Relaxed structures: Ag(111) on HfC(001) (rock salt structure)

The metal film is strained to fit the substrate, and the learned potential PET-MAD placed it. DFT then relaxed the substrate's upper half and the film's two nearest planes, with the rest of the film rigid.

The substrate's slab alone (40 C and 40 Hf atoms), relaxed in r2SCAN+rVV10:
80
Lattice="3.2741 9.8222 0 -9.8222 3.2741 0 0 0 27.603" pbc="T T F"
C -4.911 1.636 5.5
C -1.637 1.636 5.5
C -8.185 4.911 5.5
C -4.911 4.911 5.5
C -1.637 4.911 5.5
C 1.637 4.911 5.5
C -4.911 8.185 5.5
C -1.637 8.185 5.5
C 1.637 8.185 5.5
C -4.911 11.459 5.5
Hf 0 0 5.581
Hf -6.548 3.274 5.581
Hf -3.274 3.274 5.581
Hf 0 3.274 5.581
Hf -6.548 6.548 5.581
Hf -3.274 6.548 5.581
Hf 0 6.548 5.581
Hf -6.548 9.822 5.581
Hf -3.274 9.822 5.581
Hf 0 9.822 5.581
C 0 0 7.819
Hf -4.911 1.637 7.819
Hf -1.637 1.637 7.819
C -6.548 3.274 7.819
C -3.274 3.274 7.819
C 0 3.274 7.819
Hf -8.185 4.911 7.819
Hf -4.911 4.911 7.819
Hf -1.637 4.911 7.819
Hf 1.637 4.911 7.819
C -6.548 6.548 7.819
C -3.274 6.548 7.819
C 0 6.548 7.819
Hf -4.911 8.185 7.819
Hf -1.637 8.185 7.819
Hf 1.637 8.185 7.819
C -6.548 9.822 7.819
C -3.274 9.822 7.819
C 0 9.822 7.819
Hf -4.911 11.459 7.819
Hf 0 0 10.106
C -4.911 1.637 10.132
C -1.637 1.637 10.132
Hf -6.548 3.274 10.106
Hf -3.274 3.274 10.106
Hf 0 3.274 10.106
C -8.185 4.911 10.132
C -4.911 4.911 10.132
C -1.637 4.911 10.132
C 1.637 4.911 10.132
Hf -6.548 6.548 10.106
Hf -3.274 6.548 10.106
Hf 0 6.548 10.106
C -4.911 8.185 10.132
C -1.637 8.185 10.132
C 1.637 8.185 10.132
Hf -6.548 9.822 10.106
Hf -3.274 9.822 10.106
Hf 0 9.822 10.106
C -4.911 11.459 10.132
C 0 0 12.433
Hf -4.911 1.637 12.357
Hf -1.637 1.637 12.357
C -6.548 3.274 12.433
C -3.274 3.274 12.433
C 0 3.274 12.433
Hf -8.185 4.911 12.357
Hf -4.911 4.911 12.357
Hf -1.637 4.911 12.357
Hf 1.637 4.911 12.357
C -6.548 6.548 12.433
C -3.274 6.548 12.433
C 0 6.548 12.433
Hf -4.911 8.185 12.357
Hf -1.637 8.185 12.357
Hf 1.637 8.185 12.357
C -6.548 9.822 12.433
C -3.274 9.822 12.433
C 0 9.822 12.433
Hf -4.911 11.459 12.357

The strained film alone (60 Ag atoms), relaxed in r2SCAN+rVV10:
60
Lattice="3.2741 9.8222 0 -9.8222 3.2741 0 0 0 27.603" pbc="T T F"
Ag -1.262 0.891 14.672
Ag -3.663 2.419 14.672
Ag -1.044 3.729 14.672
Ag -6.064 3.947 14.672
Ag 1.576 5.038 14.672
Ag -3.445 5.257 14.672
Ag -8.465 5.475 14.672
Ag -0.825 6.566 14.672
Ag -5.846 6.784 14.672
Ag 1.794 7.876 14.672
Ag -3.226 8.094 14.672
Ag -0.607 9.404 14.672
Ag -5.627 9.622 14.672
Ag -3.008 10.932 14.672
Ag -5.409 12.459 14.672
Ag -0.293 2.228 17.029
Ag -5.313 2.446 17.029
Ag -2.694 3.756 17.029
Ag -7.714 3.974 17.029
Ag -0.074 5.066 17.029
Ag -5.095 5.284 17.029
Ag -2.475 6.594 17.029
Ag -7.496 6.812 17.029
Ag 0.144 7.903 17.029
Ag -4.876 8.121 17.029
Ag 2.763 9.213 17.029
Ag -2.257 9.431 17.029
Ag -7.277 9.649 17.029
Ag 0.362 10.741 17.029
Ag -4.658 10.959 17.029
Ag -1.937 2.246 19.379
Ag -6.957 2.464 19.379
Ag 0.682 3.555 19.379
Ag -4.338 3.774 19.379
Ag -9.358 3.992 19.379
Ag -1.719 5.083 19.379
Ag -6.739 5.302 19.379
Ag 0.9 6.393 19.379
Ag -4.12 6.611 19.379
Ag -1.501 7.921 19.379
Ag -6.521 8.139 19.379
Ag 1.119 9.23 19.379
Ag -3.902 9.449 19.379
Ag -1.282 10.758 19.379
Ag -6.303 10.976 19.379
Ag -1.21 0.791 21.732
Ag -3.611 2.318 21.732
Ag -0.991 3.628 21.732
Ag -6.011 3.846 21.732
Ag 1.628 4.938 21.732
Ag -3.392 5.156 21.732
Ag -8.412 5.374 21.732
Ag -0.773 6.466 21.732
Ag -5.793 6.684 21.732
Ag 1.846 7.775 21.732
Ag -3.174 7.994 21.732
Ag -0.555 9.303 21.732
Ag -5.575 9.521 21.732
Ag -2.956 10.831 21.732
Ag -5.357 12.359 21.732
